Relaxed structures: ZnInAsTe

In ZnInAsTe, a fraction x of the As atoms was replaced by P. Every composition used one cell of 12 atoms with 3 of these sites, and the atoms and the lattice relaxed.

ZnInAsTe (started in R3m), relaxed in vdW-DF2 (VASP):
{"group": "Cm", "cell": {"a": 7.812, "b": 4.51, "c": 7.822, "beta": 109.44}, "sites": [["As", "2a", 0.1149, 0, 0.3443], ["In", "2a", 0.4877, 0, 0.4629], ["Te", "2a", 0.1225, 0.5, 0.8676], ["Zn", "2a", 0.0001, 0, 0.0008]]}

ZnInAsTe (started in R3m), relaxed in r2SCAN+SOC (our DFT code):
{"group": "Cm", "cell": {"a": 7.485, "b": 4.322, "c": 7.498, "beta": 109.43}, "sites": [["As", "2a", 0.3851, 0.5, 0.6552], ["In", "2a", 0.0125, 0.5, 0.5375], ["Te", "2a", 0.3774, 0, 0.1322], ["Zn", "2a", 0.4998, 0.5, 0.9994]]}

ZnInAsTe (started in R3m), relaxed in HISS (our DFT code):
{"group": "Cm", "cell": {"a": 7.453, "b": 4.303, "c": 7.466, "beta": 109.45}, "sites": [["As", "2a", 0.3845, 0.5, 0.6533], ["In", "2a", 0.0125, 0.5, 0.5373], ["Te", "2a", 0.378, 0, 0.1343], ["Zn", "2a", 0.4998, 0.5, 0.9996]]}

Zn3In3As2PTe3 (Cm), relaxed in PBEsol (our DFT code):
{"group": "Cm", "cell": {"a": 7.397, "b": 12.812, "c": 7.411, "beta": 109.41}, "sites": [["As", "4b", 0.0523, 0.1671, 0.6564], ["In", "2a", 0.1859, 0, 0.5397], ["In", "4b", 0.1767, 0.3372, 0.539], ["P", "2a", 0.0511, 0.5, 0.6543], ["Te", "2a", 0.0425, 0, 0.1319], ["Te", "4b", 0.0447, 0.3347, 0.1318], ["Zn", "2a", 0.1628, 0.5, 0.9885], ["Zn", "4b", 0.1674, 0.1668, 0.0023]]}

Zn3In3As2PTe3 (Cm), relaxed in r2SCAN (our DFT code):
{"group": "Cm", "cell": {"a": 7.438, "b": 12.885, "c": 7.456, "beta": 109.41}, "sites": [["As", "4b", 0.2813, 0.1671, 0.3444], ["In", "2a", 0.1472, 0, 0.4596], ["In", "4b", 0.1563, 0.337, 0.4602], ["P", "2a", 0.2823, 0.5, 0.346], ["Te", "2a", 0.2903, 0, 0.8672], ["Te", "4b", 0.2885, 0.3346, 0.8673], ["Zn", "2a", 0.1707, 0.5, 0.012], ["Zn", "4b", 0.1664, 0.1667, 0.9991]]}

Zn3In3As2PTe3 (Cm), relaxed in vdW-DF2 (VASP):
{"group": "Cm", "cell": {"a": 7.749, "b": 13.425, "c": 7.767, "beta": 109.42}, "sites": [["As", "4b", 0.0522, 0.1671, 0.6563], ["In", "2a", 0.1868, 0, 0.5404], ["In", "4b", 0.1765, 0.3376, 0.5398], ["P", "2a", 0.051, 0.5, 0.654], ["Te", "2a", 0.0428, 0, 0.1329], ["Te", "4b", 0.0452, 0.3348, 0.1328], ["Zn", "2a", 0.1614, 0.5, 0.9856], ["Zn", "4b", 0.1674, 0.1665, 0.0013]]}

Zn3In3As2PTe3 (Cm), relaxed in r2SCAN+SOC (our DFT code):
{"group": "Cm", "cell": {"a": 7.437, "b": 12.883, "c": 7.456, "beta": 109.41}, "sites": [["As", "4b", 0.2813, 0.167, 0.3444], ["In", "2a", 0.1472, 0, 0.4596], ["In", "4b", 0.1563, 0.337, 0.4602], ["P", "2a", 0.2823, 0.5, 0.346], ["Te", "2a", 0.2903, 0, 0.8671], ["Te", "4b", 0.2885, 0.3346, 0.8672], ["Zn", "2a", 0.1708, 0.5, 0.0121], ["Zn", "4b", 0.1664, 0.1667, 0.9992]]}

Zn3In3As2PTe3 (Cm), relaxed in HISS (our DFT code):
{"group": "Cm", "cell": {"a": 7.405, "b": 12.826, "c": 7.426, "beta": 109.42}, "sites": [["As", "4b", 0.282, 0.167, 0.3464], ["In", "2a", 0.1472, 0, 0.4598], ["In", "4b", 0.1565, 0.3371, 0.4604], ["P", "2a", 0.2829, 0.5, 0.348], ["Te", "2a", 0.2895, 0, 0.8652], ["Te", "4b", 0.2879, 0.3346, 0.8653], ["Zn", "2a", 0.1704, 0.5, 0.0114], ["Zn", "4b", 0.1664, 0.1668, 0.9991]]}

Zn3In3AsP2Te3 (Cm), relaxed in PBEsol (our DFT code):
{"group": "Cm", "cell": {"a": 7.347, "b": 12.726, "c": 7.371, "beta": 109.39}, "sites": [["As", "2a", 0.4474, 0, 0.3431], ["In", "2a", 0.3256, 0.5, 0.4585], ["In", "4b", 0.3162, 0.1705, 0.458], ["P", "4b", 0.4486, 0.3337, 0.3452], ["Te", "2a", 0.4543, 0.5, 0.8675], ["Te", "4b", 0.4566, 0.1681, 0.8675], ["Zn", "2a", 0.3321, 0, 0.9962], ["Zn", "4b", 0.3367, 0.3334, 0.01]]}

Zn3In3AsP2Te3 (Cm), relaxed in r2SCAN (our DFT code):
{"group": "Cm", "cell": {"a": 7.391, "b": 12.803, "c": 7.416, "beta": 109.39}, "sites": [["As", "2a", 0.219, 0, 0.656], ["In", "2a", 0.3414, 0.5, 0.5422], ["In", "4b", 0.3506, 0.1704, 0.5427], ["P", "4b", 0.218, 0.3337, 0.6544], ["Te", "2a", 0.2124, 0.5, 0.1333], ["Te", "4b", 0.2104, 0.168, 0.1333], ["Zn", "2a", 0.3341, 0, 0.0023], ["Zn", "4b", 0.3298, 0.3334, 0.9894]]}

Zn3In3AsP2Te3 (Cm), relaxed in vdW-DF2 (VASP):
{"group": "Cm", "cell": {"a": 7.685, "b": 13.315, "c": 7.717, "beta": 109.38}, "sites": [["As", "2a", 0.4471, 0, 0.3426], ["In", "2a", 0.3258, 0.5, 0.4577], ["In", "4b", 0.3157, 0.1708, 0.4573], ["P", "4b", 0.4485, 0.3337, 0.3453], ["Te", "2a", 0.454, 0.5, 0.8665], ["Te", "4b", 0.4563, 0.1683, 0.8665], ["Zn", "2a", 0.3322, 0, 0.9965], ["Zn", "4b", 0.3378, 0.3333, 0.0126]]}

Zn3In3AsP2Te3 (Cm), relaxed in HISS (our DFT code):
{"group": "Cm", "cell": {"a": 7.357, "b": 12.743, "c": 7.388, "beta": 109.4}, "sites": [["As", "2a", 0.2183, 0, 0.654], ["In", "2a", 0.3412, 0.5, 0.542], ["In", "4b", 0.3506, 0.1704, 0.5424], ["P", "4b", 0.2173, 0.3337, 0.6523], ["Te", "2a", 0.2129, 0.5, 0.1352], ["Te", "4b", 0.2112, 0.168, 0.1353], ["Zn", "2a", 0.334, 0, 0.0022], ["Zn", "4b", 0.33, 0.3334, 0.9899]]}

ZnInPTe (R3m), relaxed in HSE06 (our DFT code):
{"group": "R3m", "cell": {"a": 4.246, "c": 20.942}, "sites": [["In", "3a", 0, 0, 0.5149], ["P", "3a", 0, 0, 0.8844], ["Te", "3a", 0, 0, 0.3785], ["Zn", "3a", 0, 0, 0.997]]}

ZnInPTe (R3m), relaxed in vdW-DF2 (VASP):
{"group": "R3m", "cell": {"a": 4.401, "c": 21.706}, "sites": [["In", "3a", 0, 0, 0.485], ["P", "3a", 0, 0, 0.1148], ["Te", "3a", 0, 0, 0.622], ["Zn", "3a", 0, 0, 0.0036]]}

ZnInPTe (R3m), relaxed in r2SCAN+SOC (our DFT code):
{"group": "R3m", "cell": {"a": 4.239, "c": 20.882}, "sites": [["In", "3a", 0, 0, 0.515], ["P", "3a", 0, 0, 0.8849], ["Te", "3a", 0, 0, 0.378], ["Zn", "3a", 0, 0, 0.9969]]}

ZnInPTe (started in R3m), relaxed in HISS (our DFT code):
{"group": "Cm", "cell": {"a": 7.309, "b": 4.22, "c": 7.351, "beta": 109.38}, "sites": [["In", "2a", 0.4851, 0, 0.4553], ["P", "2a", 0.1158, 0, 0.3472], ["Te", "2a", 0.1214, 0.5, 0.8642], ["Zn", "2a", 0.0029, 0, 0.0088]]}
